Relaxed surfaces of TiTc (Pm-3m)

Miller indices refer to the conventional cell with roughly a = 3.1 Å. A slab's termination, or an adsorbate's site, needn't be the most stable one. Unless it was free, the lattice is the bulk crystal's, which may come from another functional.

A (110) slab (7 Tc and 7 Ti atoms), relaxed in r2SCAN:
14
Lattice="3.0904 0 0 0 4.3706 0 0 0 27.8117" pbc="T T F"
Ti 0 0 7.448
Tc 1.545 2.185 7.362
Tc 1.545 0 9.517
Ti 0 2.185 9.545
Ti 0 0 11.736
Tc 1.545 2.185 11.711
Tc 1.545 0 13.906
Ti 0 2.185 13.906
Ti 0 0 16.076
Tc 1.545 2.185 16.1
Tc 1.545 0 18.295
Ti 0 2.185 18.266
Ti 0 0 20.364
Tc 1.545 2.185 20.449

A (211) slab (12 Tc and 12 Ti atoms), relaxed in r2SCAN:
24
Lattice="4.3706 0 0 0 5.3528 0 0 0 28.5784" pbc="T T F"
Tc 0 2.633 7.503
Ti 0 5.252 7.526
Tc 2.185 0.89 8.577
Ti 2.185 3.53 8.652
Ti 0 1.788 9.871
Tc 0 4.463 9.852
Tc 2.185 2.672 11.13
Ti 2.185 5.35 11.136
Tc 0 0.889 12.394
Ti 0 3.565 12.396
Ti 2.185 1.782 13.663
Tc 2.185 4.458 13.657
Ti 0 0.002 14.916
Tc 0 2.68 14.921
Tc 2.185 0.896 16.185
Ti 2.185 3.572 16.182
Ti 0 1.787 17.442
Tc 0 4.465 17.449
Tc 2.185 2.674 18.727
Ti 2.185 5.349 18.708
Ti 0 3.607 19.926
Tc 0 0.894 20.001
Ti 2.185 1.885 21.053
Tc 2.185 4.504 21.075

A (310) slab (15 Tc and 15 Ti atoms), relaxed in r2SCAN:
30
Lattice="3.0904 0 0 0 9.7729 0 0 0 28.382" pbc="T T F"
Ti 0 0.067 7.518
Tc 1.545 4.426 7.524
Tc 1.545 2.059 8.29
Ti 0 6.687 8.326
Tc 1.545 8.802 9.166
Ti 0 3.885 9.443
Tc 1.545 5.873 10.203
Ti 0 0.962 10.329
Ti 0 7.817 11.229
Tc 1.545 2.908 11.296
Tc 1.545 9.757 12.209
Ti 0 4.892 12.256
Ti 0 1.941 13.238
Tc 1.545 6.853 13.185
Tc 1.545 3.909 14.191
Ti 0 8.796 14.191
Ti 0 5.877 15.144
Tc 1.545 0.966 15.197
Ti 0 2.926 16.126
Tc 1.545 7.834 16.173
Tc 1.545 4.91 17.086
Ti 0 0.001 17.153
Ti 0 6.856 18.053
Tc 1.545 1.945 18.179
Ti 0 3.933 18.939
Tc 1.545 8.789 19.216
Ti 0 1.132 20.056
Tc 1.545 5.76 20.092
Tc 1.545 3.392 20.858
Ti 0 7.752 20.864

A (210) slab (11 Tc and 11 Ti atoms), relaxed in r2SCAN with the first 8 atoms held:
22
Lattice="3.0904 0 0 0 6.9105 0 0 0 29.212" pbc="T T F"
Ti 0 0 12.187
Tc 1.545 2.073 12.878
Ti 0 4.146 13.569
Tc 1.545 6.219 14.26
Ti 0 1.382 14.952
Tc 1.545 3.455 15.643
Ti 0 5.528 16.334
Tc 1.545 0.691 17.025
Tc 1.545 5.759 7.58
Ti 0 1.288 8.097
Tc 1.545 3.515 8.629
Ti 0 5.515 9.53
Tc 1.545 0.711 10.024
Ti 0 2.759 10.806
Tc 1.545 4.819 11.507
Ti 0 2.779 17.712
Tc 1.545 4.828 18.452
Ti 0 -0.001 19.021
Tc 1.545 2.056 19.85
Ti 0 4.219 20.448
Tc 1.545 6.227 21.186
Ti 0 1.21 21.664

A (320) slab (30 Tc and 30 Ti atoms), relaxed in r2SCAN:
60
Lattice="3.0904 0 0 0 22.2855 0 0 0 27.557" pbc="T T F"
Ti 0 0.229 7.524
Tc 1.545 2.197 7.821
Tc 1.545 12.872 8.1
Ti 0 4.342 8.331
Ti 0 15.39 8.356
Tc 1.545 6.433 8.637
Tc 1.545 17.482 8.577
Ti 0 19.575 9.029
Ti 0 8.501 9.081
Tc 1.545 10.787 9.391
Tc 1.545 21.86 9.398
Ti 0 1.751 9.988
Ti 0 12.852 10.075
Tc 1.545 14.994 10.329
Tc 1.545 3.9 10.361
Ti 0 6.024 10.827
Ti 0 17.127 10.802
Tc 1.545 19.261 11.104
Tc 1.545 8.171 11.164
Ti 0 10.261 11.648
Ti 0 21.399 11.58
Tc 1.545 1.278 12.04
Tc 1.545 12.396 12.115
Ti 0 3.432 12.53
Ti 0 14.557 12.548
Tc 1.545 5.592 12.932
Tc 1.545 16.713 12.905
Ti 0 18.873 13.317
Ti 0 7.738 13.391
Tc 1.545 21.002 13.742
Tc 1.545 9.855 13.815
Ti 0 0.833 14.166
Ti 0 11.984 14.24
Tc 1.545 2.979 14.625
Tc 1.545 14.144 14.652
Ti 0 5.139 15.028
Ti 0 16.3 15.009
Tc 1.545 18.461 15.442
Tc 1.545 7.293 15.517
Ti 0 20.596 15.909
Ti 0 9.458 15.977
Tc 1.545 0.401 16.393
Tc 1.545 11.596 16.453
Ti 0 2.548 16.73
Ti 0 13.73 16.755
Tc 1.545 4.671 17.196
Tc 1.545 15.863 17.228
Ti 0 18.005 17.482
Ti 0 6.82 17.569
Tc 1.545 8.997 18.159
Tc 1.545 20.07 18.167
Ti 0 0.07 18.476
Ti 0 11.282 18.528
Tc 1.545 2.139 18.92
Tc 1.545 13.375 18.98
Ti 0 4.229 19.226
Ti 0 15.467 19.201
Tc 1.545 17.985 19.457
Tc 1.545 6.375 19.736
Ti 0 8.343 20.033

A (311) slab (30 Tc and 30 Ti atoms), relaxed in r2SCAN:
60
Lattice="4.3706 0 0 0 14.4955 0 0 0 28.6771" pbc="T T F"
Tc 0 12.422 7.679
Ti 2.185 8.708 7.947
Ti 0 1.356 7.953
Tc 0 3.809 8.345
Tc 2.185 11.297 8.324
Ti 0 6.551 8.841
Ti 2.185 13.79 8.81
Tc 0 9.279 9.136
Tc 2.185 1.988 9.156
Ti 2.185 4.546 9.649
Ti 0 11.843 9.93
Tc 2.185 7.272 10.029
Tc 0 14.493 10.039
Ti 0 2.642 10.603
Ti 2.185 9.868 10.678
Tc 0 5.273 11
Tc 2.185 12.533 11.117
Ti 2.185 0.664 11.535
Ti 0 7.884 11.528
Tc 2.185 3.286 11.969
Tc 0 10.507 12.071
Ti 2.185 5.911 12.423
Ti 0 13.202 12.554
Tc 0 1.313 12.936
Tc 2.185 8.541 12.938
Ti 0 3.931 13.377
Ti 2.185 11.213 13.456
Tc 0 6.573 13.821
Tc 2.185 13.847 13.9
Ti 2.185 1.977 14.339
Ti 0 9.224 14.339
Tc 2.185 4.602 14.777
Tc 0 11.876 14.856
Ti 2.185 7.235 15.221
Ti 0 0.022 15.3
Tc 0 2.641 15.741
Tc 2.185 9.908 15.74
Ti 0 5.247 16.123
Ti 2.185 12.538 16.254
Tc 0 7.942 16.606
Tc 2.185 0.668 16.708
Ti 2.185 3.289 17.142
Ti 0 10.565 17.149
Tc 2.185 5.916 17.561
Tc 0 13.176 17.677
Ti 2.185 8.581 17.999
Ti 0 1.311 18.074
Tc 0 3.956 18.638
Tc 2.185 11.177 18.649
Ti 0 6.606 18.747
Ti 2.185 13.903 19.028
Tc 2.185 1.966 19.522
Tc 0 9.17 19.541
Ti 0 11.898 19.836
Ti 2.185 4.659 19.867
Tc 0 0.144 20.332
Tc 2.185 7.152 20.353
Ti 0 2.598 20.724
Ti 2.185 9.741 20.73
Tc 0 6.027 20.998

A (320) slab (15 Tc and 15 Ti atoms), relaxed in r2SCAN with the first 12 atoms held:
30
Lattice="3.0904 0 0 0 11.1428 0 0 0 27.1285" pbc="T T F"
Tc 1.545 8.143 11.207
Ti 0 10.286 11.636
Tc 1.545 1.286 12.064
Ti 0 3.429 12.493
Tc 1.545 5.571 12.921
Ti 0 7.714 13.35
Tc 1.545 9.857 13.779
Ti 0 0.857 14.207
Tc 1.545 3 14.636
Ti 0 5.143 15.064
Tc 1.545 7.286 15.493
Ti 0 9.429 15.921
Ti 0 0.211 7.537
Tc 1.545 2.173 7.811
Ti 0 4.328 8.31
Tc 1.545 6.416 8.623
Ti 0 8.466 9.109
Tc 1.545 10.724 9.433
Ti 0 1.739 9.99
Tc 1.545 3.886 10.339
Ti 0 5.998 10.816
Tc 1.545 0.405 16.422
Ti 0 2.546 16.747
Tc 1.545 4.69 17.252
Ti 0 6.842 17.534
Tc 1.545 8.916 18.194
Ti 0 0.064 18.49
Tc 1.545 2.166 18.945
Ti 0 4.266 19.211
Tc 1.545 6.816 19.494

A (311) slab (15 Tc and 15 Ti atoms), relaxed in r2SCAN with the first 12 atoms held:
30
Lattice="4.3706 0 0 2.1853 7.2477 0 0 0 28.2112" pbc="T T F"
Ti 2.185 0.659 11.543
Tc 2.185 3.294 12.009
Ti 2.185 5.93 12.475
Tc 4.371 1.318 12.941
Ti 4.371 3.953 13.407
Tc 4.371 6.589 13.873
Ti 2.185 1.977 14.339
Tc 2.185 4.612 14.804
Ti 0 0 15.27
Tc 4.371 2.636 15.736
Ti 4.371 5.271 16.202
Tc 2.185 0.659 16.668
Tc 2.185 5.268 7.611
Ti 4.37 1.372 7.911
Tc 4.371 4.088 8.254
Ti 4.37 6.58 8.773
Tc 2.185 2.035 9.106
Ti 2.185 4.61 9.839
Tc 4.371 0.029 10.022
Ti 4.371 2.636 10.612
Tc 4.371 5.297 11.061
Ti 2.185 3.304 17.123
Tc 2.185 5.926 17.63
Ti 4.371 1.312 18.023
Tc 4.371 3.945 18.611
Ti 4.37 6.655 18.959
Tc 2.185 1.958 19.495
Ti 2.186 4.665 19.792
Tc 4.37 0.138 20.29
Ti 4.37 2.495 20.687
